Relaxed surfaces of MnGaSi (P4/nmm)

Miller indices refer to the conventional cell with roughly a = 3.8 Å, c = 5.8 Å. A slab's termination, or an adsorbate's site, needn't be the most stable one. Unless it was free, the lattice is the bulk crystal's, which may come from another functional.

A (101) slab (8 Ga, 8 Mn and 8 Si atoms, net moment 18.9 μB), relaxed in r2SCAN:
24
Lattice="3.8215 0 0 0 6.9224 0 0 0 26.6373" pbc="T T F"
Ga 0.955 0.887 7.376
Mn 0.955 5.346 7.849
Si 0.955 3.066 8.434
Si 2.866 6.576 8.573
Mn 2.866 4.283 9.406
Ga 2.866 1.786 9.808
Ga 0.955 5.757 10.4
Mn 0.955 3.21 10.965
Si 0.955 0.88 11.659
Si 2.866 4.512 11.818
Mn 2.866 2.16 12.51
Ga 2.866 6.555 13.12
Ga 0.955 3.664 13.518
Mn 0.955 1.136 14.127
Si 0.955 5.707 14.819
Si 2.866 2.416 14.978
Mn 2.866 0.086 15.673
Ga 2.866 4.462 16.238
Ga 0.955 1.511 16.829
Mn 0.955 5.936 17.232
Si 0.955 3.643 18.064
Si 2.866 0.23 18.203
Mn 2.866 4.873 18.788
Ga 2.866 2.41 19.261

A (115) slab (20 Ga, 20 Mn and 20 Si atoms, net moment 53.7 μB), relaxed in r2SCAN:
60
Lattice="5.4045 0 0 2.7022 14.6924 0 0 0 26.0734" pbc="T T F"
Ga 2.702 12.516 7.175
Si 5.404 12.61 7.39
Ga 5.404 10.085 8.11
Mn 4.046 14.504 8.171
Mn 6.763 14.504 8.171
Si 2.702 10.136 8.305
Ga 2.702 7.11 8.676
Si 2.702 1.654 9.075
Ga 5.404 1.864 9.222
Si 5.404 7.444 9.504
Mn 4.059 11.955 9.456
Mn 6.75 11.955 9.456
Ga 5.404 4.892 9.957
Si 2.702 13.867 10.193
Mn 4.049 9.37 10.32
Mn 6.76 9.37 10.32
Ga 5.404 14.038 10.406
Si 2.702 5.207 10.52
Ga 2.702 2.657 11.288
Si 5.404 11.261 11.355
Mn 1.352 6.967 11.507
Mn 4.052 6.967 11.507
Si 5.404 2.712 11.559
Ga 2.702 11.365 11.585
Si 2.702 8.803 12.324
Ga 5.404 0.162 12.4
Mn 1.342 4.513 12.522
Mn 4.063 4.513 12.522
Si 2.702 0.245 12.645
Ga 5.404 8.904 12.561
Si 5.404 6.34 13.428
Ga 5.404 12.373 13.513
Mn 1.361 2.071 13.551
Mn 4.044 2.071 13.551
Ga 2.702 6.423 13.674
Si 2.702 12.474 13.75
Si 2.702 3.873 14.515
Ga 2.702 9.913 14.488
Mn 4.052 14.31 14.567
Mn 6.757 14.31 14.567
Si 5.404 10.017 14.718
Ga 5.404 3.928 14.785
Si 5.404 1.378 15.554
Ga 5.404 7.24 15.667
Mn 4.049 11.907 15.753
Mn 6.76 11.907 15.753
Si 2.702 7.411 15.881
Ga 2.702 1.693 16.117
Mn 4.059 9.322 16.617
Mn 6.75 9.322 16.617
Si 5.404 13.833 16.569
Ga 2.702 4.721 16.852
Si 5.404 4.931 16.999
Ga 2.702 14.168 17.397
Si 2.702 11.141 17.768
Mn 1.358 6.774 17.903
Mn 4.046 6.774 17.903
Ga 5.404 11.192 17.963
Si 5.404 8.668 18.683
Ga 2.702 8.761 18.899

A (223) slab (20 Ga, 20 Mn and 20 Si atoms, net moment 48.5 μB), relaxed in r2SCAN:
60
Lattice="5.4045 0 0 2.7022 14.106 0 0 0 24.6478" pbc="T T F"
Si 2.702 12.981 7.149
Mn 4.055 10.968 7.343
Mn 6.754 10.968 7.343
Ga 5.404 13.158 7.33
Ga 5.404 8.774 7.359
Si 2.702 8.989 7.571
Ga 5.404 1.078 8.197
Si 2.702 5.103 8.297
Ga 5.404 5.302 8.333
Si 2.702 1.189 8.516
Mn 1.348 3.172 8.547
Mn 4.057 3.172 8.547
Si 5.404 11.42 9.395
Ga 2.702 7.211 9.478
Ga 2.702 11.703 9.482
Si 5.404 7.384 9.648
Mn 4.044 9.416 9.65
Mn 6.765 9.416 9.65
Si 5.404 3.636 10.52
Ga 2.702 3.86 10.632
Ga 5.404 13.517 10.631
Mn 1.357 1.608 10.658
Mn 4.048 1.608 10.658
Si 2.702 13.716 10.81
Si 2.702 9.927 11.614
Ga 5.404 5.66 11.828
Mn 4.052 7.864 11.772
Mn 6.757 7.864 11.772
Ga 5.404 10.096 11.759
Si 2.702 5.844 11.991
Si 2.702 2.115 12.657
Ga 5.404 2.298 12.82
Mn 1.353 0.095 12.876
Mn 4.052 0.095 12.876
Ga 2.702 11.968 12.889
Si 5.404 12.138 13.034
Si 5.404 8.349 13.838
Ga 2.702 4.098 14.016
Mn 1.357 6.351 13.99
Mn 4.048 6.351 13.99
Ga 2.702 8.548 14.016
Si 5.404 4.323 14.128
Si 5.404 0.574 15
Mn 4.063 12.649 14.998
Mn 6.746 12.649 14.998
Ga 2.702 0.748 15.17
Ga 5.404 10.362 15.166
Si 2.702 10.645 15.252
Mn 1.348 4.787 16.101
Mn 4.057 4.787 16.101
Si 2.702 6.769 16.132
Ga 5.404 2.657 16.315
Si 2.702 2.856 16.351
Ga 5.404 6.88 16.451
Si 5.404 13.076 17.076
Ga 2.702 8.907 17.317
Mn 4.051 11.096 17.305
Mn 6.758 11.096 17.305
Ga 2.702 13.29 17.289
Si 5.404 9.083 17.498

A (102) slab (10 Ga, 10 Mn and 10 Si atoms, net moment 24 μB), relaxed in r2SCAN:
30
Lattice="3.8215 0 0 0 9.5777 0 0 0 24.8331" pbc="T T F"
Si 0.955 1.669 7.248
Mn 0.955 4.096 7.27
Ga 0.955 6.737 7.614
Ga 2.866 9.532 7.752
Mn 2.866 2.633 8.443
Si 2.866 5.108 8.351
Si 0.955 8.356 9.424
Mn 0.955 1.144 9.621
Ga 0.955 3.747 9.85
Ga 2.866 6.654 10.315
Mn 2.866 9.208 10.713
Si 2.866 2.069 10.799
Si 0.955 5.259 11.72
Mn 0.955 7.709 11.867
Ga 0.955 0.745 12.14
Ga 2.866 3.591 12.693
Mn 2.866 6.204 12.966
Si 2.866 8.655 13.114
Si 0.955 2.267 14.034
Mn 0.955 4.705 14.12
Ga 0.955 7.259 14.518
Ga 2.866 0.589 14.984
Mn 2.866 3.192 15.212
Si 2.866 5.558 15.409
Mn 0.955 1.703 16.39
Si 0.955 8.806 16.482
Ga 0.955 4.381 17.081
Ga 2.866 7.177 17.219
Mn 2.866 0.239 17.563
Si 2.866 2.667 17.585

A (113) slab (14 Ga, 14 Mn and 14 Si atoms, net moment 38.2 μB), relaxed in r2SCAN:
42
Lattice="5.4045 0 0 2.7022 9.9516 0 0 0 25.0405" pbc="T T F"
Ga 2.702 8.976 7.142
Si 5.404 9.06 7.344
Mn 1.35 1.142 7.729
Mn 4.054 1.142 7.729
Si 2.702 3.145 8.201
Ga 5.404 6.552 8.211
Ga 5.404 3.383 8.3
Si 2.702 6.932 8.861
Mn 4.075 8.877 9.484
Mn 6.734 8.877 9.484
Si 5.404 0.944 9.833
Ga 2.702 1.165 10.014
Ga 2.702 4.574 10.159
Si 5.404 4.704 10.399
Mn 4.057 6.646 10.96
Mn 6.752 6.646 10.96
Si 5.404 8.638 11.496
Ga 2.702 8.795 11.672
Ga 5.404 2.401 11.782
Si 2.702 2.514 12.017
Mn 1.36 4.494 12.52
Mn 4.044 4.494 12.52
Si 2.702 6.475 13.023
Ga 5.404 6.588 13.259
Ga 2.702 0.193 13.368
Si 5.404 0.35 13.544
Mn 1.347 2.342 14.08
Mn 4.057 2.342 14.08
Si 5.404 4.284 14.642
Ga 2.702 4.414 14.882
Ga 2.702 7.823 15.027
Si 5.404 8.044 15.207
Mn 1.329 0.111 15.557
Mn 4.075 0.111 15.557
Si 2.702 2.056 16.179
Ga 5.404 5.605 16.74
Ga 5.404 2.436 16.829
Si 2.702 5.843 16.839
Mn 4.054 7.846 17.312
Mn 6.755 7.846 17.312
Si 2.702 9.879 17.697
Ga 2.702 0.012 17.899

A (114) slab (18 Ga, 18 Mn and 18 Si atoms, net moment 51.2 μB), relaxed in r2SCAN:
54
Lattice="5.4045 0 0 0 12.2535 0 0 0 26.3563" pbc="T T F"
Ga 0 10.582 7.147
Si 2.702 10.703 7.358
Mn 1.34 0.391 7.998
Mn 4.064 0.391 7.998
Ga 2.702 8.257 8.282
Si 0 8.302 8.444
Si 2.702 2.302 8.728
Ga 0 2.574 8.806
Ga 0 5.506 9.172
Mn 1.355 10.224 9.48
Mn 4.05 10.224 9.48
Si 2.702 5.821 9.826
Si 0 12.197 10.078
Ga 2.702 0.114 10.273
Mn 1.341 7.75 10.563
Mn 4.063 7.75 10.563
Ga 2.702 3.396 10.885
Si 0 3.514 11.121
Si 2.702 9.714 11.451
Ga 0 9.836 11.66
Mn 1.346 5.391 11.88
Mn 4.058 5.391 11.88
Ga 0 1.06 12.22
Si 2.702 1.137 12.459
Si 0 7.295 12.604
Ga 2.702 7.421 12.814
Mn 1.36 3.054 13.178
Mn 4.045 3.054 13.178
Ga 2.702 10.94 13.542
Si 0 11.066 13.753
Si 2.702 4.971 13.897
Ga 0 5.047 14.136
Mn 1.346 0.717 14.477
Mn 4.058 0.717 14.477
Ga 0 8.526 14.697
Si 2.702 8.647 14.905
Si 0 2.594 15.235
Ga 2.702 2.712 15.471
Mn 1.341 10.611 15.793
Mn 4.063 10.611 15.793
Ga 2.702 5.994 16.084
Si 0 6.165 16.278
Si 2.702 0.286 16.53
Mn 1.355 8.137 16.876
Mn 4.05 8.137 16.876
Ga 0 0.602 17.185
Ga 0 3.534 17.55
Si 2.702 3.806 17.628
Si 0 10.059 17.912
Ga 2.702 10.105 18.074
Mn 1.34 5.717 18.358
Mn 4.064 5.717 18.358
Si 2.702 7.659 18.998
Ga 0 7.779 19.21

A (214) slab (20 Ga, 20 Mn and 20 Si atoms, net moment 51.4 μB), relaxed in r2SCAN:
60
Lattice="8.5452 0 0 3.4181 8.947 0 0 0 24.9356" pbc="T T F"
Si 3.035 7.256 7.249
Mn 2.198 4.982 7.254
Ga 5.582 7.983 7.497
Ga 1.475 2.546 7.656
Mn 4.775 5.57 7.692
Si 3.928 3.305 7.796
Ga 7.191 0.553 8.174
Mn 7.284 6.252 8.335
Si 8.141 8.501 8.276
Ga 6.439 3.726 8.475
Si 8.935 4.572 8.833
Mn 9.836 6.891 8.932
Si 1.265 0.801 9.302
Ga 3.85 1.656 9.607
Mn 3.843 7.537 9.56
Ga 3.035 5.043 9.708
Si 5.564 5.899 10.067
Mn 6.418 8.204 10.083
Si 6.421 2.17 10.374
Mn 8.982 8.857 10.584
Ga 8.986 2.985 10.739
Ga 8.131 6.371 10.809
Mn 8.112 0.572 11.099
Si 10.678 7.202 11.2
Si 2.998 3.478 11.536
Mn 2.145 1.196 11.656
Ga 5.564 4.262 11.866
Ga 4.698 7.681 11.956
Mn 4.703 1.827 12.191
Si 7.27 8.478 12.33
Si 8.112 4.774 12.606
Mn 7.261 2.479 12.745
Ga 2.138 5.572 12.979
Ga 6.399 0.044 13.07
Mn 1.273 3.11 13.28
Si 0.42 0.828 13.4
Si 4.704 6.051 13.736
Mn 3.851 3.733 13.836
Ga 7.25 6.881 14.127
Ga 2.977 1.32 14.197
Mn 6.399 4.396 14.352
Si 5.542 2.136 14.561
Mn 8.964 5.048 14.853
Si 9.818 7.354 14.869
Ga 3.801 8.209 15.228
Ga 8.113 2.649 15.329
Mn 2.994 5.716 15.376
Si 2.153 3.504 15.634
Mn 5.546 6.362 16.004
Si 6.446 8.68 16.103
Ga 5.525 0.58 16.461
Mn 8.097 7.001 16.601
Si 7.24 4.751 16.659
Ga 4.772 3.752 16.761
Si 8.035 1 17.14
Mn 10.606 7.683 17.244
Ga 1.943 1.76 17.28
Ga 9.799 5.27 17.439
Si 3.801 5.997 17.686
Mn 4.638 8.271 17.682

A (112) slab (12 Ga, 12 Mn and 12 Si atoms, net moment 30.3 μB), relaxed in r2SCAN:
36
Lattice="5.4045 0 0 0 7.9072 0 0 0 24.6234" pbc="T T F"
Ga 0 0.174 7.067
Si 2.702 0.367 7.327
Mn 1.344 2.353 7.363
Mn 4.061 2.353 7.363
Si 2.702 4.36 7.426
Ga 0 4.545 7.53
Ga 2.702 6.223 8.961
Si 0 6.382 9.157
Mn 1.358 0.493 9.427
Mn 4.047 0.493 9.427
Si 0 2.525 9.44
Ga 2.702 2.766 9.575
Ga 0 4.349 11.04
Si 2.702 4.516 11.237
Mn 1.354 6.55 11.312
Mn 4.051 6.55 11.312
Si 2.702 0.721 11.432
Ga 0 0.881 11.592
Ga 2.702 2.524 13.031
Si 0 2.684 13.191
Mn 1.348 4.762 13.312
Mn 4.056 4.762 13.312
Si 0 6.796 13.387
Ga 2.702 6.963 13.584
Ga 0 0.639 15.048
Si 2.702 0.879 15.183
Mn 1.344 2.912 15.197
Mn 4.06 2.912 15.197
Si 2.702 4.93 15.466
Ga 0 5.089 15.662
Ga 2.702 6.767 17.093
Si 0 6.952 17.197
Mn 1.359 1.051 17.26
Mn 4.046 1.051 17.26
Si 0 3.038 17.297
Ga 2.702 3.231 17.556

A (213) slab (18 Ga, 18 Mn and 18 Si atoms, net moment 44.9 μB), relaxed in r2SCAN:
54
Lattice="7.9072 0 0 1.847 8.3433 0 0 0 25.3124" pbc="T T F"
Mn 6.033 0.893 7.257
Ga 2.151 8.001 7.39
Si 4.07 2.199 7.542
Si 8.064 2.212 7.595
Mn 6.068 3.537 7.817
Ga 3.877 4.818 7.874
Ga 8.236 4.748 8.347
Mn 6.025 6.089 8.584
Si 4.078 7.418 8.682
Si 8.038 7.349 8.795
Ga 2.026 1.747 9.084
Mn 4.197 0.387 9.187
Ga 6.453 1.654 9.702
Mn 4.199 3.009 9.878
Si 2.177 4.363 9.912
Si 6.223 4.306 10.213
Ga 1.996 7.03 10.404
Mn 4.175 5.65 10.483
Ga 6.43 6.912 10.992
Mn 4.195 8.27 11.073
Si 0.307 1.239 11.293
Si 4.406 1.211 11.477
Mn 2.332 2.549 11.689
Ga 8.046 3.91 11.75
Ga 4.577 3.797 12.283
Mn 2.345 5.175 12.326
Si 8.22 6.5 12.548
Si 4.42 6.456 12.765
Ga 6.216 0.815 13.029
Mn 2.388 7.78 12.987
Ga 2.747 0.702 13.562
Mn 0.554 2.063 13.623
Si 6.387 3.402 13.836
Si 2.578 3.374 14.02
Mn 8.445 4.686 14.239
Ga 6.21 6.044 14.32
Mn 8.465 7.306 14.829
Ga 2.736 5.926 14.908
Si 4.569 0.307 15.1
Si 0.709 0.249 15.401
Mn 6.594 1.603 15.434
Ga 4.34 2.958 15.61
Mn 6.596 4.225 16.125
Ga 0.859 2.865 16.229
Si 4.602 5.606 16.517
Si 8.562 5.538 16.63
Mn 6.615 6.866 16.728
Ga 4.404 8.207 16.966
Ga 8.763 8.138 17.439
Mn 4.725 1.075 17.495
Si 2.729 2.401 17.718
Si 6.723 2.413 17.771
Ga 2.582 4.954 17.923
Mn 4.759 3.719 18.055
